Relaxed structures: amorphous SiO2/HfO2 with an oxide layer of 75% Mo and 25% Ga

Each slab has the added oxide between SiO2 below and HfO2 above. Learned potentials melted, quenched and relaxed it. DFT then relaxed only its middle, for up to 12 steps.

A slab (Ga2Hf24Mo6O117Si24), relaxed in r2SCAN:
173
Lattice="10.5 0 0 0 10.5 0 0 0 30" pbc="T T F"
O 3.003 5.303 5.084
O 2.218 7.992 5.117
O 0.328 6.162 5.317
O 0.389 10.054 5.354
O 3.007 0.001 5.647
O 3.948 2.685 5.638
Si 1.937 6.441 5.622
O 8.006 0.011 5.775
O 9.13 8.247 5.843
Si 4.059 4.326 5.93
O 5.602 4.932 5.864
Si 1.809 9.397 5.879
O 8.254 5.712 6.082
Si 9.46 9.825 6.138
Si 9.542 6.713 6.195
Si 3.913 1.186 6.356
O 5.473 0.71 6.512
Si 6.841 5.403 6.861
Si 6.946 0.243 7.018
O 2.064 6.485 7.247
O 3.537 4.511 7.41
O 1.465 8.93 7.442
O 9.767 10.467 7.628
O 6.519 6.773 7.685
O 10.076 6.903 7.721
O 3.166 1.264 7.802
O 7.048 4.171 7.917
O 6.835 9.361 7.888
O 7.665 1.368 7.97
Si 1.074 7.456 8.082
Si 9.141 1.09 8.644
Si 6.793 7.977 8.743
O 3.441 9.152 8.778
O 10.055 2.446 8.88
Si 3.505 4.601 8.989
Si 3.126 0.237 9.181
O 3.652 6.202 9.328
O 2.116 3.824 9.401
O 4.832 3.794 9.517
Si 6.472 3.953 9.493
Si 3.897 7.8 9.623
O 1.189 7.274 9.654
O 5.5 7.982 9.715
Si 0.548 3.426 9.781
O 8.065 8.001 9.769
O 10.393 4.902 10.006
O 1.756 0.536 10.052
O 8.875 0.559 10.108
O 4.247 0.508 10.331
O 7.152 2.679 10.287
O 6.732 5.304 10.369
Si 0.51 6.235 10.721
O 6.604 0.096 11.031
Si 7.69 1.287 10.965
O 3.209 8.068 11.051
O 0.595 2.63 11.182
Si 8.516 7.924 11.348
Si 1.353 1.236 11.51
O 9.872 7.062 11.451
Si 5.12 0.117 11.637
O 1.614 5.808 11.833
Si 6.465 5.839 11.902
O 4.992 6.5 12.157
O 7.426 7.1 12.185
O 8.796 9.269 12.186
O 0.378 0.325 12.434
O 8.414 1.39 12.407
O 2.638 1.662 12.384
Si 4.071 7.816 12.379
O 4.8 9.279 12.53
O 5.19 1.402 12.657
Si 9.331 0.117 12.901
O 6.706 4.607 12.865
O 2.938 4.092 13.419
O 3.019 7.316 13.524
Mo 3.908 2.2 13.734
Mo 2.132 5.617 13.659
O 0.36 5.407 14.115
O 9.124 0.033 14.529
Ga 6.809 4.039 14.555
O 7.736 2.453 14.736
O 5.092 3.222 14.654
O 3.478 1.022 14.814
O 6.228 0.176 15.233
O 2.526 5.766 15.448
O 7.925 5.096 15.537
Mo 7.694 0.905 15.601
O 9.725 7.772 15.641
Hf 9.697 5.817 15.679
O 2.104 2.938 16.122
O 1.794 8.307 16.463
O 0.407 0.12 16.752
Mo 9.951 9.196 16.838
O 8.263 9.697 17.032
O 0.576 5.638 17.126
Mo 2.247 6.782 17.075
O 7.588 1.498 17.267
O 4.358 3.994 17.425
O 3.927 1.222 17.467
Mo 3.06 2.779 17.517
O 3.945 6.713 17.525
O 10.227 8.77 18.54
O 9.698 3.775 18.903
O 2.397 4.278 18.91
O 1.798 6.939 18.89
O 5.871 9.564 18.941
O 2.103 1.786 19.009
Hf 7.5 0.365 19.088
O 6.32 4.308 19.11
Hf 4.577 5.334 19.111
O 6.115 6.728 19.137
O 2.518 9.589 19.086
O 9.479 0.984 19.194
O 5.87 1.561 19.238
O 9.224 6.364 19.175
Hf 0.79 0.14 19.428
Hf 4.245 0.184 19.372
Hf 0.497 5.203 19.355
Ga 7.671 5.455 19.709
O 7.933 9.166 20.28
Hf 9.502 2.66 20.535
Hf 6.053 8.139 20.488
Hf 6.13 2.926 20.647
O 4.29 3.893 20.612
Hf 9.491 7.879 20.584
Hf 2.477 8.066 20.579
Hf 2.46 2.92 20.688
O 4 6.587 20.771
O 4.252 9.133 20.825
O 0.643 9.171 20.83
O 0.704 3.918 20.938
O 7.919 3.961 20.918
O 3.976 1.353 21.027
O 7.686 1.401 20.973
O 0.662 6.587 21.031
O 0.769 1.367 21.065
O 7.686 6.755 21.137
O 2.436 2.532 22.712
O 5.933 2.533 22.708
O 9.434 2.534 22.709
O 2.436 7.78 22.695
O 5.939 7.783 22.694
O 9.443 7.78 22.693
O 2.437 0.005 22.899
O 5.936 0.007 22.903
O 9.439 0.007 22.897
O 2.439 5.25 22.895
O 5.938 5.254 22.887
O 9.438 5.253 22.893
Hf 0.688 1.121 23.191
Hf 4.187 1.122 23.195
Hf 7.688 1.122 23.192
Hf 0.689 6.368 23.175
Hf 4.188 6.369 23.174
Hf 7.688 6.371 23.173
Hf 2.438 3.785 24.293
Hf 5.937 3.789 24.288
Hf 9.436 3.787 24.291
Hf 2.437 9.029 24.283
Hf 5.938 9.031 24.285
Hf 9.439 9.029 24.28
O 4.191 7.737 24.646
O 7.69 7.738 24.646
O 0.683 2.487 24.666
O 4.189 2.49 24.669
O 7.685 2.492 24.664
O 0.688 4.93 24.709
O 4.189 4.935 24.709
O 7.685 4.936 24.707
O 0.687 7.732 24.651
O 0.687 10.174 24.712
O 4.184 10.178 24.718
O 7.691 10.178 24.713

A slab (Ga2Hf24Mo6O117Si24), relaxed in r2SCAN:
173
Lattice="10.5 0 0 0 10.5 0 0 0 30" pbc="T T F"
O 2.867 2.865 5.248
O 5.545 3.432 5.215
O 0.218 3.483 5.21
O 0.972 0.906 5.346
O 7.656 1.917 5.283
O 0.403 8.743 5.403
O 8.999 10.304 5.403
O 10.279 6.094 5.52
O 8.203 4.44 5.619
Si 1.363 2.436 5.737
Si 7.058 3.302 5.831
O 2.228 7.192 5.933
Si 0.024 10.211 5.925
Si 9.795 4.607 5.97
Si 7.805 0.562 6.148
Si 4.264 2.882 6.094
Si 0.621 7.326 6.143
O 6.435 10.212 6.144
O 4.045 9.175 6.393
O 4.459 1.349 6.623
Si 3.308 7.849 6.942
Si 5.028 10.358 6.926
O 4.31 6.599 7.231
O 1.403 2.57 7.358
O 6.815 3.069 7.402
O 4.238 3.925 7.351
O 10.083 4.404 7.582
O 0.079 10.281 7.562
O 8.265 0.832 7.693
O 0.199 7.421 7.728
O 2.075 5.135 7.763
Si 3.682 5.298 7.985
Si 1.043 3.939 8.158
O 2.537 8.238 8.33
O 6.479 5.427 8.513
O 5.268 10.115 8.505
Si 9.358 0.05 8.614
Si 6.871 3.886 8.823
O 8.215 9.247 8.751
Si 1.166 7.656 8.995
O 6.003 7.926 9.211
Si 6.629 9.412 9.251
O 4.167 5.685 9.485
O 8.307 4.091 9.579
Si 5.681 6.398 9.554
O 1.027 3.504 9.712
O 5.974 3.223 10.04
O 1.523 6.399 9.962
O 0.203 8.507 9.998
O 9.512 0.552 10.115
O 6.971 10.214 10.675
O 8.861 6.513 10.758
Si 8.581 4.922 10.938
O 6.1 6.247 11.078
Si 9.876 7.733 11.207
Si 0.803 3.633 11.313
Si 8.497 10.383 11.267
O 9.88 4.318 11.615
Si 1.816 6.3 11.584
Si 5.955 3.455 11.668
O 9.011 8.944 11.831
O 1.845 4.701 11.924
O 7.443 4.284 12.046
O 3.194 6.946 12.028
O 0.712 2.195 12.076
O 0.502 7.095 12.203
O 4.739 4.245 12.307
Ga 4.741 6.065 12.279
O 8.766 0.947 12.457
O 6.213 2.139 12.565
Si 10.055 1.703 13.12
O 5.926 10.205 13.714
O 5.508 6.82 13.784
Ga 7.923 3.786 13.873
O 9.483 2.896 14.014
O 0.259 0.554 14.108
Mo 5.671 1.293 14.242
O 3.999 1.54 14.376
O 8.161 5.569 14.475
O 6.808 2.923 15.029
O 3.085 7.223 14.995
Mo 4.838 7.172 15.393
O 0.225 5.79 15.707
O 8.751 9.646 15.734
Mo 10.437 10.126 15.666
O 0.873 8.641 15.902
Mo 9.019 5.652 16.048
O 5.931 8.494 16.053
O 6.126 0.849 16.153
O 5.19 5.76 16.269
O 2.57 4.981 16.389
O 8.549 4.1 16.725
Hf 1.844 6.945 16.668
O 0.215 0.621 17.047
Hf 6.927 2.604 17.129
O 8.683 7.048 17.112
Hf 7.022 9.79 17.087
O 4.922 3.405 17.262
O 3.47 7.71 17.451
O 3.604 0.702 17.55
O 8.161 1.036 17.597
Mo 3.418 4.212 17.724
O 2.208 3.133 18.408
O 0.882 6.517 18.493
O 8.275 9.216 18.683
O 5.703 9.42 18.74
O 5.781 1.662 18.77
O 7.692 3.303 18.934
O 5.992 6.312 18.945
O 3.456 5.501 18.971
O 0.245 9.233 18.995
Hf 9.543 0.495 19.07
Mo 4.264 0.553 19.087
Hf 9.504 7.488 19.136
Hf 4.41 7.512 19.239
O 10.064 2.539 19.294
O 8.901 5.474 19.347
O 3.349 9.468 19.621
Si 9.159 3.886 19.82
O 3.179 1.479 20.149
Hf 1.466 2.575 20.425
Hf 1.694 5.772 20.445
O 8.117 0.627 20.476
Hf 6.688 2.389 20.541
Hf 7.002 5.707 20.495
Hf 1.568 9.131 20.515
Hf 6.923 9.333 20.496
O 2.826 7.387 20.615
O 8.077 7.58 20.603
O 0.562 0.559 20.773
O 0.11 4.267 20.786
O 2.588 4.089 20.911
O 5.625 4.085 20.91
O 0.269 7.499 20.904
O 5.558 0.506 20.968
O 5.529 7.787 20.982
O 8.167 3.864 21.135
O 1.411 2.339 22.593
O 6.66 2.338 22.591
O 1.412 5.84 22.595
O 6.662 5.84 22.594
O 1.412 9.338 22.593
O 6.662 9.338 22.594
O 4.133 2.337 22.788
O 9.384 2.336 22.787
O 4.133 5.835 22.789
O 9.384 5.836 22.789
O 4.134 9.334 22.789
O 9.383 9.336 22.789
Hf 5.247 0.586 23.076
Hf 10.497 0.586 23.076
Hf 5.247 4.085 23.077
Hf 10.499 4.085 23.077
Hf 5.248 7.585 23.078
Hf 10.498 7.587 23.077
Hf 2.661 2.334 24.177
Hf 7.911 2.334 24.177
Hf 2.661 5.834 24.179
Hf 7.912 5.834 24.178
Hf 2.662 9.333 24.178
Hf 7.911 9.334 24.177
O 6.615 0.589 24.55
O 6.616 4.088 24.549
O 1.366 0.588 24.55
O 3.807 0.584 24.599
O 9.057 0.584 24.6
O 1.365 4.088 24.551
O 3.807 4.084 24.602
O 9.057 4.084 24.601
O 1.365 7.59 24.553
O 3.806 7.582 24.602
O 6.615 7.588 24.552
O 9.056 7.584 24.601

A slab (Ga2Hf24Mo6O117Si24), relaxed in r2SCAN:
173
Lattice="10.5 0 0 0 10.5 0 0 0 30" pbc="T T F"
O 1.528 5.65 5.193
O 10.086 7.745 5.292
O 4.692 8.739 5.333
O 2.846 0.21 5.441
O 2.357 2.89 5.394
O 7.409 8.107 5.38
O 0.362 1.265 5.468
O 3.949 4.829 5.817
O 2.122 8.178 5.812
Si 2.369 4.428 5.947
Si 0.961 7.053 5.874
O 8.904 10.155 5.862
Si 1.901 1.433 5.956
Si 8.849 8.543 6.013
Si 3.306 9.261 6.04
O 8.444 2.309 6.093
O 6.804 4.389 6.106
Si 5.981 8.136 6.144
Si 9.491 1.085 6.313
Si 5.364 5.053 6.587
O 5.612 6.641 6.627
Si 8.04 3.655 6.917
O 9.398 4.539 7.168
O 1.598 4.3 7.403
O 0.579 6.617 7.391
O 6.166 9.104 7.451
O 1.927 1.31 7.589
O 8.875 8.168 7.587
O 3.611 9.394 7.639
O 9.86 1.13 7.9
Si 0.256 5.11 7.906
O 5.057 4.369 8.018
O 7.438 3.297 8.394
Si 4.966 9.235 8.53
Si 0.757 1.27 8.705
O 7.286 6.054 8.823
Si 8.265 7.386 8.896
Si 6.528 4.486 9.19
O 0.81 10.315 9.418
O 0.218 4.842 9.49
O 4.901 7.882 9.47
O 7.596 8.633 9.733
O 4.877 10.433 9.652
O 0.949 2.371 9.824
O 9.597 7.082 9.812
O 2.677 4.403 10.243
Si 1.173 3.867 10.344
O 5.375 4.225 10.38
O 7.671 4.439 10.785
Si 1.184 10.04 10.929
Si 4.022 4.683 11.088
Si 4.919 7.635 11.077
Si 4.178 10.419 11.127
O 2.606 0.26 11.223
Si 10.181 7.523 11.238
O 1.022 8.451 11.194
Si 7.573 8.745 11.336
O 4.153 6.279 11.444
O 7.335 10.306 11.715
O 6.408 7.693 11.777
O 4.217 8.929 11.765
O 0.103 0.276 11.925
O 0.662 3.79 11.885
O 5.008 0.985 12.036
O 8.982 8.319 12.002
O 0.096 6.301 12.193
Si 7.533 4.01 12.291
Si 6.548 0.942 12.514
O 7.2 2.412 12.532
O 3.815 3.856 12.46
Si 10.432 4.848 12.821
O 8.889 4.455 13.145
O 6.465 4.756 13.469
Mo 0.077 0.335 13.769
Ga 4.789 3.9 13.915
O 6.55 0.388 14.094
O 0.131 1.965 14.199
O 0.691 4.94 14.285
O 1.521 9.768 14.368
O 9.155 10.19 14.402
O 4.86 2.351 14.888
O 3.923 10.279 14.92
Ga 7.389 5.566 14.958
O 3.994 5.046 15.141
O 8.405 6.992 15.274
Mo 5.329 0.655 15.404
O 7.699 3.946 15.777
O 3.589 7.647 15.834
Mo 2.342 8.915 15.821
Mo 0.889 4.608 16.068
O 1.219 2.994 16.339
O 0.887 7.987 16.251
O 6.052 6.084 16.358
O 9.169 1.796 16.555
Mo 4.353 5.845 16.71
O 5.755 10.045 16.773
O 9.93 5.271 16.9
O 2.176 5.567 16.857
Hf 9.373 7.601 16.857
O 6.241 1.874 16.952
Mo 7.852 2.71 17.066
O 2.594 9.982 17.154
O 9.091 9.405 17.415
O 4.249 4.479 17.827
O 8.156 3.84 18.517
O 3.836 6.823 18.471
O 8.477 6.823 18.527
Hf 6.006 0.231 18.746
O 7.896 1.327 18.796
O 4.214 1.376 18.829
O 0.821 4.017 18.845
O 0.807 1.213 18.912
O 0.781 6.526 18.918
O 0.893 9.274 18.929
Hf 2.461 5.268 19.06
Hf 9.638 10.406 19.094
Hf 9.665 5.17 19.171
O 4.527 9.413 19.302
Hf 2.604 10.427 19.299
O 7.222 9.332 19.468
O 2.786 3.724 20.317
O 6.088 3.673 20.32
Hf 4.237 7.72 20.306
Hf 7.875 7.718 20.321
Hf 0.826 2.566 20.351
Hf 4.462 2.586 20.419
Hf 7.801 2.625 20.405
Hf 0.803 7.9 20.402
O 9.547 8.962 20.543
O 9.541 3.739 20.633
O 6.05 6.873 20.747
O 2.564 8.939 20.715
O 6.083 1.144 20.782
O 9.567 1.211 20.832
O 2.611 6.397 20.782
O 9.55 6.406 20.85
O 2.538 1.221 20.877
O 0.82 2.366 22.491
O 4.321 2.365 22.492
O 7.823 2.367 22.492
O 0.823 7.614 22.49
O 4.322 7.615 22.487
O 7.821 7.617 22.49
O 0.826 5.089 22.686
O 4.324 5.088 22.687
O 7.824 5.09 22.685
O 0.828 10.34 22.688
O 4.324 10.338 22.688
O 7.824 10.34 22.686
Hf 2.576 0.953 22.977
Hf 6.074 0.954 22.977
Hf 9.576 0.953 22.975
Hf 2.575 6.203 22.974
Hf 6.074 6.204 22.973
Hf 9.575 6.203 22.972
Hf 0.824 3.617 24.075
Hf 4.324 3.618 24.077
Hf 7.824 3.618 24.075
Hf 0.825 8.867 24.074
Hf 4.324 8.866 24.074
Hf 7.823 8.867 24.074
O 2.572 2.325 24.447
O 6.074 2.325 24.447
O 9.574 2.321 24.447
O 2.576 7.574 24.444
O 6.072 7.574 24.444
O 9.573 7.572 24.445
O 2.575 4.766 24.504
O 6.075 4.765 24.501
O 9.574 4.763 24.498
O 2.575 10.015 24.506
O 6.074 10.015 24.502
O 9.575 10.011 24.498

A slab (Ga2Hf24Mo6O117Si24), relaxed in r2SCAN:
173
Lattice="10.5 0 0 0 10.5 0 0 0 30" pbc="T T F"
O 2.196 9.582 5.088
O 3.457 1.497 5.227
O 4.907 9.695 5.247
O 2.229 6.995 5.373
O 3.56 4.339 5.47
O 10.252 8.343 5.604
Si 3.481 10.419 5.658
Si 1.383 8.343 5.807
O 7.583 8.795 5.858
Si 2.72 5.62 6.137
Si 3.714 2.834 6.157
Si 6.082 9.27 6.323
O 9.355 0.16 6.443
O 10.402 2.577 6.368
O 1.267 4.969 6.458
Si 9.071 9.065 6.514
O 5.261 2.635 6.677
O 6.335 0.138 7.138
Si 0.986 3.529 7.132
Si 9.438 1.567 7.224
O 5.471 8.047 7.187
O 2.467 2.821 7.254
O 3.37 10.364 7.299
O 7.912 2.169 7.377
O 3.667 6.087 7.383
O 1.453 8.596 7.413
Si 6.341 1.71 7.494
O 9.073 8.654 8.103
Si 4.519 7.212 8.196
Si 2.511 9.425 8.317
O 0.241 3.894 8.505
O 10.253 1.353 8.618
O 9.43 6.233 8.843
O 3.45 8.221 8.907
O 6.007 1.739 9.103
Si 8.771 7.642 9.301
O 5.119 6.256 9.352
O 1.748 10.271 9.434
Si 10.459 5.136 9.499
O 7.216 7.455 9.634
Si 0.654 0.896 9.866
O 1.235 5.972 10.085
Si 6.217 6.534 10.495
O 7.525 0.064 10.59
Si 6.616 1.427 10.575
O 1.514 2.066 10.573
O 9.256 8.429 10.624
O 9.803 4.342 10.734
O 10.146 0.332 10.995
O 7.552 2.658 11.063
O 6.981 5.245 11.069
Si 8.869 9.88 11.216
Si 1.485 6.612 11.581
O 1.239 8.195 11.649
O 5.382 1.336 11.656
O 5.531 7.318 11.736
Si 7.288 3.955 12.007
O 3.049 6.36 12.017
Si 1.833 2.175 12.173
Si 10.151 4.356 12.313
O 3.308 2.871 12.375
O 0.44 5.769 12.556
Si 4.199 7.326 12.644
Si 4.824 2.418 12.744
O 0.645 3.143 12.766
O 5.895 3.645 12.817
Ga 1.992 9.425 12.763
O 8.67 9.68 12.822
O 1.873 0.717 12.856
O 8.629 4.209 12.928
O 3.691 8.797 13.011
O 4.623 6.597 14.107
O 7.324 1.248 14.295
O 4.718 1.778 14.266
O 1.087 8.847 14.356
Mo 8.24 10.346 14.497
O 1.987 6.225 14.807
O 9.609 7.117 14.98
O 7.268 9.241 15.332
O 9.742 0.351 15.52
Mo 0.66 7.537 15.455
Mo 3.629 6.411 15.63
O 6.743 5.225 15.72
Mo 3.832 1.61 15.885
O 2.5 2.627 15.899
O 3.173 10.448 16.128
O 3.807 4.898 16.341
O 10.305 2.843 16.411
O 2.83 7.86 16.457
Si 9.962 1.242 16.847
O 0.432 5.59 16.79
O 0.474 8.481 17.012
O 5.095 7.023 17.087
Mo 6.643 6.045 17.182
O 4.729 1.883 17.384
Mo 10.077 4.287 17.516
O 8.007 7.119 17.482
Hf 2.176 9.465 17.568
O 0.796 0.714 17.655
O 8.613 1.387 17.684
O 8.387 4.562 17.714
O 6.072 5.369 18.855
O 2.907 0.309 19.092
O 0.136 3.437 19.077
O 2.994 8.307 19.109
O 6.305 0.274 19.246
O 6.374 2.831 19.413
O 2.971 2.866 19.425
O 10.18 5.965 19.386
O 9.732 8.689 19.355
O 2.804 5.781 19.458
O 6.427 7.917 19.511
Hf 7.923 1.486 19.577
Hf 4.684 1.621 19.573
Hf 4.612 6.845 19.553
Hf 8.457 7.199 19.572
Hf 1.3 1.604 19.674
O 9.891 1.042 19.938
Ga 1.282 6.676 20.059
Hf 6.475 4.246 20.821
O 8.146 5.45 20.77
Hf 6.347 9.447 20.839
Hf 2.951 9.473 20.848
Hf 2.958 4.247 20.899
Hf 9.962 4.351 20.918
O 4.762 5.402 21.002
Hf 9.867 9.771 20.965
O 1.319 0.132 21.098
O 7.979 0.134 21.134
O 4.604 0.15 21.061
O 8.269 2.942 21.2
O 1.242 8.09 21.242
O 1.16 2.846 21.337
O 4.689 2.864 21.316
O 4.558 8.059 21.254
O 1.191 5.323 21.377
O 8.22 8.152 21.363
O 2.929 3.992 22.989
O 6.432 3.994 22.988
O 9.93 3.993 22.987
O 2.927 9.241 22.969
O 6.429 9.241 22.971
O 9.93 9.242 22.97
O 2.934 1.468 23.178
O 6.434 1.47 23.18
O 9.932 1.47 23.178
O 2.932 6.716 23.172
O 6.431 6.715 23.171
O 9.931 6.715 23.17
Hf 1.183 2.584 23.474
Hf 4.683 2.584 23.475
Hf 8.182 2.586 23.474
Hf 1.181 7.833 23.454
Hf 4.682 7.832 23.454
Hf 8.182 7.831 23.454
Hf 2.931 5.253 24.568
Hf 6.431 5.252 24.568
Hf 9.931 5.252 24.567
Hf 2.933 10.494 24.557
Hf 6.433 10.495 24.558
Hf 9.932 10.495 24.557
O 1.179 3.96 24.943
O 4.681 3.96 24.942
O 8.18 3.96 24.943
O 1.183 9.207 24.922
O 4.68 9.207 24.921
O 8.184 9.205 24.922
O 1.183 1.145 24.994
O 4.684 1.145 24.996
O 8.182 1.144 24.996
O 1.18 6.402 24.987
O 4.681 6.402 24.989
O 8.181 6.401 24.989

A slab (Ga2Hf24Mo6O117Si24), relaxed in r2SCAN:
173
Lattice="10.5 0 0 0 10.5 0 0 0 30" pbc="T T F"
O 2.8 1.732 5.066
O 3.78 4.45 5.159
O 2.109 9.531 5.298
O 5.702 6.305 5.414
O 2.849 6.98 5.491
Si 3.501 2.99 5.848
Si 4.111 5.93 5.81
O 8.087 7.658 5.884
Si 2.239 0.499 5.997
Si 1.842 8.138 6.14
O 0.204 7.961 6.197
O 4.866 2.257 6.338
O 8.111 5.045 6.287
Si 7.133 6.383 6.286
O 0.777 1.049 6.423
O 9.102 10.183 6.402
O 8.94 2.442 6.711
Si 9.228 8.556 6.654
Si 9.775 1.052 7.011
O 2.535 3.349 7.113
O 3.264 0.193 7.278
Si 8.142 3.76 7.312
O 4.159 5.885 7.434
O 6.579 3.515 7.59
O 2.259 8.384 7.709
Si 5.511 2.351 7.813
O 6.653 6.576 7.829
O 4.837 8.443 7.842
O 8.918 8.432 8.244
Si 3.508 9.333 8.172
Si 5.133 6.892 8.277
O 6.283 1.079 8.458
O 9.939 0.973 8.631
Si 2.794 3.078 8.682
O 8.663 4.085 8.823
O 4.367 2.756 8.881
O 1.942 1.737 9.038
Si 0.509 1.449 9.744
Si 8.392 8.785 9.715
O 3.625 9.713 9.728
O 2.297 4.161 9.797
O 4.759 6.531 9.804
Si 6.906 0.964 9.965
O 8.049 10.343 9.959
O 6.975 8.085 10.121
Si 7.849 3.894 10.226
O 6.328 4.485 10.254
O 0.069 2.884 10.379
O 7.626 2.311 10.474
O 9.504 8.287 10.775
O 5.642 0.617 10.901
O 0.835 0.497 11.026
Si 1.324 3.7 11.039
Si 5.371 5.566 10.951
Si 4.399 10.103 11.105
O 8.637 4.677 11.376
Si 6.464 8.028 11.683
O 5.056 8.807 11.832
O 0.731 4.951 11.857
O 4.169 5.003 11.913
O 2.043 2.623 12.046
O 6.25 6.458 11.98
O 3.306 0.28 12.056
Si 1.869 0.995 12.215
Si 9.254 8.21 12.388
Si 9.723 5.149 12.46
O 7.661 8.57 12.628
O 9.536 6.686 12.869
O 10.17 9.256 13.134
O 1.34 0.611 13.7
O 9.533 4.231 13.765
Mo 4.061 5.225 13.794
O 4.703 6.688 14.292
O 5.046 4.037 14.461
O 2.315 5.21 14.581
O 1.569 8.267 14.689
Mo 0.68 9.69 14.754
O 3.499 1.768 14.873
O 9.219 1.83 14.904
O 6.344 1.124 15.014
Si 9.313 3.401 15.117
O 9.511 9.47 15.548
Hf 8.132 0.386 15.801
Mo 4.746 1.173 15.846
O 7.978 3.925 15.915
O 0.08 3.837 16.088
O 6.91 9.161 16.226
Mo 1.597 4.867 16.257
O 4.437 9.957 16.296
O 1.221 10.264 16.461
O 5.615 5.022 16.921
O 2.729 3.909 17.009
O 1.336 6.247 17.297
O 4.91 2.046 17.413
Mo 7.212 4.788 17.368
O 8.132 6.308 17.46
Mo 5.732 8.951 17.54
O 8.258 1.043 17.564
O 4.941 7.418 17.782
Ga 0.884 9.54 18.081
O 5.112 10.128 18.735
O 7.362 3.579 18.756
O 2.313 8.605 18.824
O 7.087 8.665 18.892
O 10.169 8.266 18.977
O 10.464 0.311 19.188
O 10.244 2.93 19.283
O 2.898 0.53 19.355
Hf 4.639 1.641 19.428
Hf 8.544 1.718 19.439
O 2.98 2.995 19.366
O 10.097 5.761 19.401
O 3.189 5.926 19.437
O 6.553 5.922 19.394
Hf 1.347 6.883 19.519
Hf 8.426 7.012 19.506
Ga 4.855 6.748 19.703
O 6.645 1.127 19.805
Hf 1.381 1.836 19.857
O 4.824 8.357 20.636
O 5.045 3.209 20.698
Hf 3.052 9.51 20.712
Hf 6.544 9.764 20.669
Hf 10.103 4.312 20.842
Hf 3.165 4.38 20.828
Hf 6.705 4.354 20.818
Hf 10.119 9.489 20.852
O 8.36 3.16 21.027
O 8.362 8.411 20.973
O 8.585 0.421 21.124
O 1.339 8.304 21.084
O 4.731 0.353 21.239
O 1.389 5.655 21.224
O 8.372 5.717 21.229
O 1.337 0.39 21.328
O 1.356 3.191 21.294
O 4.898 5.633 21.317
O 3.125 4.516 22.919
O 6.625 4.515 22.921
O 10.124 4.517 22.923
O 3.125 9.765 22.92
O 6.624 9.766 22.921
O 10.123 9.767 22.919
O 3.125 1.792 23.116
O 6.625 1.793 23.117
O 10.124 1.793 23.117
O 3.125 7.043 23.117
O 6.626 7.042 23.117
O 10.126 7.045 23.113
Hf 1.374 0.68 23.402
Hf 4.875 0.68 23.404
Hf 8.373 0.681 23.404
Hf 1.374 5.931 23.405
Hf 4.875 5.93 23.405
Hf 8.375 5.93 23.404
Hf 3.125 3.266 24.503
Hf 6.625 3.268 24.505
Hf 10.125 3.266 24.505
Hf 3.125 8.516 24.504
Hf 6.626 8.515 24.504
Hf 10.125 8.515 24.503
O 1.374 2.12 24.927
O 4.875 2.12 24.929
O 8.375 2.122 24.929
O 1.378 4.561 24.877
O 4.871 4.561 24.878
O 8.371 4.562 24.879
O 1.374 7.37 24.929
O 4.876 7.37 24.929
O 8.377 7.37 24.929
O 1.373 9.811 24.875
O 4.874 9.81 24.878
O 8.373 9.811 24.877
